Relaxed structures from a DFT study of CH3CH(CH3)NC(CH3)O adsorbed on Cu(111)

They can include metastable forms and reference structures, such as a clean host or a free molecule. Learned potentials proposed many of the starting structures, and made any amorphous part.

A slab (C5Cu64H10NO), relaxed in rev-vdW-DF2 with the first 32 atoms held:
81
Lattice="10.2041 0 0 -5.102 8.837 0 0 0 25" pbc="T T F"
Cu 1.276 0.736 6
Cu 3.826 0.736 6
Cu 6.378 0.736 6
Cu 8.929 0.736 6
Cu 0 2.946 6
Cu 2.551 2.946 6
Cu 5.102 2.946 6
Cu 7.653 2.946 6
Cu -1.276 5.155 6
Cu 1.275 5.155 6
Cu 3.826 5.155 6
Cu 6.378 5.155 6
Cu -2.551 7.364 6
Cu 0 7.364 6
Cu 2.551 7.364 6
Cu 5.102 7.364 6
Cu 0 0 8.083
Cu 2.551 0 8.083
Cu 5.102 0 8.083
Cu 7.653 0 8.083
Cu -1.276 2.209 8.083
Cu 1.275 2.209 8.083
Cu 3.826 2.209 8.083
Cu 6.378 2.209 8.083
Cu -2.551 4.418 8.083
Cu 0 4.418 8.083
Cu 2.551 4.418 8.083
Cu 5.102 4.418 8.083
Cu -3.827 6.628 8.083
Cu -1.276 6.628 8.083
Cu 1.276 6.628 8.083
Cu 3.826 6.628 8.083
Cu 7.624 1.484 10.136
Cu -1.31 3.696 10.129
Cu 1.241 3.702 10.135
Cu 3.804 3.701 10.139
Cu 6.355 3.696 10.128
Cu -0.031 5.913 10.135
Cu 2.523 5.916 10.142
Cu 5.077 5.913 10.14
Cu 1.246 8.119 10.143
Cu 3.8 8.119 10.142
Cu -0.01 1.474 10.162
Cu 2.522 1.492 10.155
Cu 5.054 1.475 10.165
Cu -2.582 5.94 10.184
Cu -3.831 8.114 10.201
Cu -1.33 8.115 10.199
Cu 1.219 0.778 12.236
Cu 3.815 0.786 12.231
Cu 6.351 0.755 12.208
Cu 8.887 0.757 12.207
Cu -0.042 2.976 12.186
Cu 2.517 3.049 12.161
Cu 5.075 2.979 12.186
Cu 7.618 2.954 12.193
Cu -1.289 5.141 12.17
Cu 6.324 5.141 12.17
Cu 1.242 5.193 12.202
Cu 3.789 5.194 12.203
Cu -0.01 7.379 12.189
Cu 2.517 7.392 12.214
Cu 5.045 7.378 12.191
Cu -2.585 7.294 12.425
O 2.524 0.941 13.893
H -1.254 5.113 14.448
H 6.371 5.077 14.447
N -2.575 7.571 14.441
C -2.57 8.829 14.795
C -1.289 5.688 15.394
C 6.386 5.656 15.391
H -0.389 6.32 15.433
H 5.471 6.266 15.423
C -2.564 6.522 15.474
C 2.55 0.494 16.221
H 2.559 1.589 16.202
H 6.363 4.93 16.218
H -1.251 4.959 16.219
H -2.572 7.008 16.463
H 3.441 0.139 16.759
H 1.663 0.153 16.776

A slab (C5Cu64H10NO), relaxed in rev-vdW-DF2 with the first 32 atoms held:
81
Lattice="10.2041 0 0 -5.102 8.837 0 0 0 25" pbc="T T F"
Cu 1.276 0.736 6
Cu 3.826 0.736 6
Cu 6.378 0.736 6
Cu 8.929 0.736 6
Cu 0 2.946 6
Cu 2.551 2.946 6
Cu 5.102 2.946 6
Cu 7.653 2.946 6
Cu -1.276 5.155 6
Cu 1.275 5.155 6
Cu 3.826 5.155 6
Cu 6.378 5.155 6
Cu -2.551 7.364 6
Cu 0 7.364 6
Cu 2.551 7.364 6
Cu 5.102 7.364 6
Cu 0 0 8.083
Cu 2.551 0 8.083
Cu 5.102 0 8.083
Cu 7.653 0 8.083
Cu -1.276 2.209 8.083
Cu 1.275 2.209 8.083
Cu 3.826 2.209 8.083
Cu 6.378 2.209 8.083
Cu -2.551 4.418 8.083
Cu 0 4.418 8.083
Cu 2.551 4.418 8.083
Cu 5.102 4.418 8.083
Cu -3.827 6.628 8.083
Cu -1.276 6.628 8.083
Cu 1.276 6.628 8.083
Cu 3.826 6.628 8.083
Cu -0.029 1.485 10.142
Cu 2.52 1.483 10.14
Cu 5.079 1.485 10.129
Cu 7.629 1.491 10.136
Cu -1.306 3.698 10.143
Cu 1.241 3.693 10.142
Cu 3.799 3.691 10.139
Cu -0.034 5.907 10.135
Cu 2.517 5.91 10.135
Cu 1.247 8.123 10.129
Cu 6.352 3.721 10.165
Cu -2.59 5.93 10.199
Cu 5.072 5.906 10.155
Cu -3.84 8.096 10.201
Cu -1.333 8.102 10.183
Cu 3.82 8.108 10.162
Cu 1.237 0.776 12.191
Cu 3.812 0.788 12.171
Cu 6.354 0.762 12.193
Cu 8.891 0.76 12.208
Cu -0.04 2.959 12.214
Cu 2.499 2.957 12.203
Cu 5.06 2.951 12.186
Cu 7.624 2.957 12.208
Cu 3.721 5.131 12.161
Cu 6.33 5.139 12.231
Cu -1.292 5.154 12.188
Cu 1.228 5.163 12.201
Cu 0.007 7.381 12.169
Cu 2.505 7.384 12.186
Cu 5.038 7.391 12.236
Cu -2.504 7.424 12.424
O 5.556 6.171 13.893
N -2.731 7.264 14.44
H 0.064 7.41 14.428
H 3.847 0.789 14.463
C -3.824 6.642 14.795
C 3.38 0.462 15.413
H -0.521 6.02 15.379
C -0.443 7.117 15.368
H 2.387 0.93 15.474
C -1.815 7.777 15.473
H 4.008 0.844 16.233
H 4.974 5.886 16.203
C 5.944 6.394 16.221
H 0.204 7.439 16.199
H -2.225 7.513 16.462
H 6.669 5.758 16.752
H 5.847 7.334 16.782

A slab (C5Cu64H10NO), relaxed in rev-vdW-DF2 with the first 32 atoms held:
81
Lattice="10.2041 0 0 -5.102 8.837 0 0 0 25" pbc="T T F"
Cu 1.276 0.736 6
Cu 3.826 0.736 6
Cu 6.378 0.736 6
Cu 8.929 0.736 6
Cu 0 2.946 6
Cu 2.551 2.946 6
Cu 5.102 2.946 6
Cu 7.653 2.946 6
Cu -1.276 5.155 6
Cu 1.275 5.155 6
Cu 3.826 5.155 6
Cu 6.378 5.155 6
Cu -2.551 7.364 6
Cu 0 7.364 6
Cu 2.551 7.364 6
Cu 5.102 7.364 6
Cu 0 0 8.083
Cu 2.551 0 8.083
Cu 5.102 0 8.083
Cu 7.653 0 8.083
Cu -1.276 2.209 8.083
Cu 1.275 2.209 8.083
Cu 3.826 2.209 8.083
Cu 6.378 2.209 8.083
Cu -2.551 4.418 8.083
Cu 0 4.418 8.083
Cu 2.551 4.418 8.083
Cu 5.102 4.418 8.083
Cu -3.827 6.628 8.083
Cu -1.276 6.628 8.083
Cu 1.276 6.628 8.083
Cu 3.826 6.628 8.083
Cu -0.029 1.491 10.138
Cu 2.522 1.491 10.144
Cu 5.074 1.493 10.143
Cu 1.243 3.701 10.143
Cu 3.797 3.703 10.139
Cu 2.519 5.909 10.139
Cu 5.075 5.907 10.14
Cu -3.857 8.116 10.141
Cu -1.305 8.115 10.147
Cu 1.25 8.114 10.132
Cu 3.795 8.119 10.138
Cu 7.625 1.518 10.18
Cu -1.32 3.705 10.195
Cu 6.371 3.689 10.175
Cu -2.565 5.898 10.171
Cu -0.05 5.895 10.176
Cu 6.328 0.73 12.173
Cu 8.917 0.733 12.182
Cu 1.25 0.751 12.209
Cu 3.788 0.76 12.21
Cu 0.005 2.94 12.179
Cu 2.525 2.964 12.209
Cu 5.043 2.965 12.183
Cu 1.271 5.174 12.193
Cu 3.789 5.178 12.206
Cu 6.31 5.192 12.183
Cu -2.593 7.41 12.193
Cu -0.023 7.405 12.189
Cu 2.521 7.382 12.2
Cu 5.066 7.385 12.206
Cu 7.622 2.956 12.348
Cu -1.296 5.192 12.293
H 6.649 1.304 14.248
O -1.4 5.057 14.235
N 7.691 3.064 14.326
C -1.936 4.099 14.909
H 8.874 0.758 15.1
C 7.061 1.946 15.062
H 5.158 2.963 15.271
C 8.065 1.051 15.79
C 5.838 2.354 15.886
H 7.563 0.133 16.131
H 5.291 1.453 16.203
C -1.837 4.32 16.403
H -0.804 4.615 16.635
H 8.523 1.533 16.664
H -2.485 5.169 16.668
H 6.094 2.929 16.787
H 8.089 3.458 17.011

A slab (C5Cu64H10NO), relaxed in rev-vdW-DF2 with the first 32 atoms held:
81
Lattice="10.2041 0 0 -5.102 8.837 0 0 0 25" pbc="T T F"
Cu 1.276 0.736 6
Cu 3.826 0.736 6
Cu 6.378 0.736 6
Cu 8.929 0.736 6
Cu 0 2.946 6
Cu 2.551 2.946 6
Cu 5.102 2.946 6
Cu 7.653 2.946 6
Cu -1.276 5.155 6
Cu 1.275 5.155 6
Cu 3.826 5.155 6
Cu 6.378 5.155 6
Cu -2.551 7.364 6
Cu 0 7.364 6
Cu 2.551 7.364 6
Cu 5.102 7.364 6
Cu 0 0 8.083
Cu 2.551 0 8.083
Cu 5.102 0 8.083
Cu 7.653 0 8.083
Cu -1.276 2.209 8.083
Cu 1.275 2.209 8.083
Cu 3.826 2.209 8.083
Cu 6.378 2.209 8.083
Cu -2.551 4.418 8.083
Cu 0 4.418 8.083
Cu 2.551 4.418 8.083
Cu 5.102 4.418 8.083
Cu -3.827 6.628 8.083
Cu -1.276 6.628 8.083
Cu 1.276 6.628 8.083
Cu 3.826 6.628 8.083
Cu 5.073 1.49 10.145
Cu 7.627 1.491 10.145
Cu 6.349 3.693 10.139
Cu -2.584 5.899 10.129
Cu -0.034 5.912 10.138
Cu 2.529 5.91 10.142
Cu 5.079 5.899 10.128
Cu -1.306 8.122 10.137
Cu 1.248 8.123 10.148
Cu 3.8 8.122 10.14
Cu -0.009 1.491 10.189
Cu 2.503 1.492 10.188
Cu -1.284 3.685 10.169
Cu 1.247 3.701 10.16
Cu 3.778 3.686 10.172
Cu -3.857 8.141 10.166
Cu 3.817 0.749 12.191
Cu 8.874 0.748 12.193
Cu 6.344 0.764 12.218
Cu 2.536 3.004 12.247
Cu 5.076 2.964 12.21
Cu 7.614 2.966 12.21
Cu -1.316 5.187 12.198
Cu 3.801 5.19 12.196
Cu 6.344 5.163 12.201
Cu 1.242 5.259 12.165
Cu -2.563 7.343 12.164
Cu 5.048 7.344 12.164
Cu -0.037 7.402 12.213
Cu 2.518 7.404 12.213
Cu 1.245 0.684 12.317
Cu -0.052 2.996 12.251
O 1.257 3.079 13.925
N 1.271 0.845 14.304
H -3.785 7.642 14.392
C 1.267 2.066 14.763
C -3.803 8.461 15.139
H 4.239 8.344 15.281
H -1.639 8.455 15.29
C -2.512 8.311 15.945
C 5.115 8.254 15.942
C 1.275 2.504 16.203
H 2.179 3.107 16.374
H 0.412 3.167 16.363
H 5.111 7.242 16.375
H -2.456 7.295 16.364
H 10.102 0.137 16.765
H 2.663 0.187 16.779
H 1.244 1.686 16.923

A slab (C5Cu64H10NO), relaxed in rev-vdW-DF2 with the first 32 atoms held:
81
Lattice="10.2041 0 0 -5.102 8.837 0 0 0 25" pbc="T T F"
Cu 1.276 0.736 6
Cu 3.826 0.736 6
Cu 6.378 0.736 6
Cu 8.929 0.736 6
Cu 0 2.946 6
Cu 2.551 2.946 6
Cu 5.102 2.946 6
Cu 7.653 2.946 6
Cu -1.276 5.155 6
Cu 1.275 5.155 6
Cu 3.826 5.155 6
Cu 6.378 5.155 6
Cu -2.551 7.364 6
Cu 0 7.364 6
Cu 2.551 7.364 6
Cu 5.102 7.364 6
Cu 0 0 8.083
Cu 2.551 0 8.083
Cu 5.102 0 8.083
Cu 7.653 0 8.083
Cu -1.276 2.209 8.083
Cu 1.275 2.209 8.083
Cu 3.826 2.209 8.083
Cu 6.378 2.209 8.083
Cu -2.551 4.418 8.083
Cu 0 4.418 8.083
Cu 2.551 4.418 8.083
Cu 5.102 4.418 8.083
Cu -3.827 6.628 8.083
Cu -1.276 6.628 8.083
Cu 1.276 6.628 8.083
Cu 3.826 6.628 8.083
Cu 5.069 1.491 10.139
Cu 7.625 1.489 10.14
Cu -1.307 3.698 10.142
Cu 1.245 3.697 10.147
Cu 3.8 3.696 10.132
Cu 6.345 3.702 10.139
Cu -2.581 5.91 10.138
Cu -0.03 5.91 10.144
Cu 2.523 5.911 10.143
Cu -1.309 8.12 10.143
Cu 1.245 8.122 10.139
Cu -0.015 1.48 10.17
Cu 2.5 1.476 10.176
Cu 5.074 5.937 10.181
Cu -3.872 8.124 10.196
Cu 3.819 8.109 10.173
Cu 3.819 0.756 12.194
Cu 6.338 0.76 12.206
Cu 8.859 0.774 12.18
Cu -0.043 2.993 12.192
Cu 2.527 2.987 12.189
Cu 5.071 2.964 12.201
Cu 7.615 2.967 12.206
Cu 3.775 5.149 12.172
Cu -1.303 5.171 12.21
Cu 1.236 5.179 12.209
Cu 6.364 5.152 12.184
Cu -2.548 7.36 12.181
Cu -0.029 7.383 12.209
Cu 2.49 7.384 12.18
Cu 1.254 0.774 12.293
Cu 5.069 7.375 12.346
O 1.108 0.659 14.234
H 4.074 5.733 14.242
N 5.101 7.502 14.323
C -4.547 8.548 14.907
C 4.458 6.389 15.058
H 6.279 5.218 15.161
H 2.541 7.393 15.201
C 5.45 5.513 15.825
C 3.211 6.798 15.843
H 4.946 4.596 16.166
H 2.663 5.897 16.157
C -4.501 8.796 16.399
H -0.08 0.794 16.628
H 1.616 0.287 16.659
H 5.88 6.012 16.704
H 3.437 7.387 16.742
H 5.428 7.938 17.013
